Relaxed structures: P63/mmc La(0001) on P-3m1 BaMg2As2(0001)

4 cells of La(0001) on 3 of BaMg2As2(0001), with [2-1-10] along [1-100]; the film is strained by +3.2% and +3.2% in the plane and −2.7% along its normal. The learned potential PET-MAD placed the film on the substrate, for up to three pairs of terminations. DFT then relaxed up to 6 Å on each side of the interface, with the rest of the substrate held and the rest of the film rigid, and the same atoms of each slab alone.

The interface (As18Ba9La16Mg18), relaxed in r2SCAN+rVV10:
61
Lattice="0 7.7389 0 -6.702 -3.8694 0 0 0 44.8" pbc="T T F"
Mg -4.472 -2.578 6.528
Mg -2.239 1.292 6.528
Mg -0.004 5.161 6.528
As -2.237 -1.289 7.104
As -4.471 2.58 7.104
As -0.003 2.58 7.104
Ba -6.7 -3.865 9.302
Ba -4.466 0.005 9.302
Ba -2.232 3.874 9.302
As -4.468 -2.58 11.408
As -2.234 1.29 11.408
As 0 5.159 11.408
Mg -2.234 -1.29 12.206
Mg -4.468 2.58 12.206
Mg 0 2.58 12.206
Mg -4.468 -2.58 14.103
Mg -2.234 1.29 14.103
Mg 0 5.159 14.103
As -2.234 -1.29 14.902
As -4.468 2.58 14.902
As 0 2.58 14.902
Ba -4.468 0 17.019
Ba 0 0 17.019
Ba -2.234 3.869 17.019
As -4.468 -2.58 19.136
As -2.234 1.29 19.136
As 0 5.159 19.136
Mg -2.234 -1.29 19.935
Mg -4.468 2.58 19.935
Mg 0 2.58 19.935
Mg -4.468 -2.58 21.832
Mg -2.234 1.29 21.832
Mg 0 5.159 21.832
As -2.234 -1.29 22.63
As -4.468 2.58 22.63
As 0 2.58 22.63
Ba -4.468 0.078 24.735
Ba -2.164 3.832 24.733
Ba -0.067 7.698 24.734
As -4.467 5.159 26.5
As -6.697 1.292 27.189
As -2.231 1.288 27.265
Mg -6.501 -1.388 27.536
Mg -4.477 2.803 27.534
Mg -2.417 6.317 27.535
La -0.578 -0.288 29.796
La -4.423 0.627 29.788
La -1.702 3.494 29.806
La -4.462 5.159 29.889
La -5.797 -0.834 32.755
La -2.23 1.226 32.843
La -5.358 3.032 32.762
La -2.184 5.34 32.775
La -4.378 1.133 35.776
La -1.028 3.067 35.776
La -4.378 5.002 35.776
La -1.028 6.937 35.776
La -6.627 -2.726 38.475
La -3.276 -0.791 38.475
La -6.627 1.144 38.475
La -3.276 3.078 38.475

The strained slab of P63/mmc La(0001) alone (La16), relaxed in r2SCAN+rVV10:
16
Lattice="0 7.7389 0 -6.702 -3.8694 0 0 0 21.6" pbc="T T F"
La -4.443 1.293 6.483
La -1.092 3.228 6.483
La -4.443 5.162 6.483
La -1.092 7.097 6.483
La -5.552 -0.629 9.279
La -2.201 1.306 9.279
La -5.552 3.24 9.279
La -2.201 5.175 9.279
La -4.424 1.283 12.335
La -1.073 3.217 12.335
La -4.424 5.152 12.335
La -1.073 7.087 12.335
La -6.673 -2.576 15.034
La -3.322 -0.641 15.034
La -6.673 1.294 15.034
La -3.322 3.228 15.034
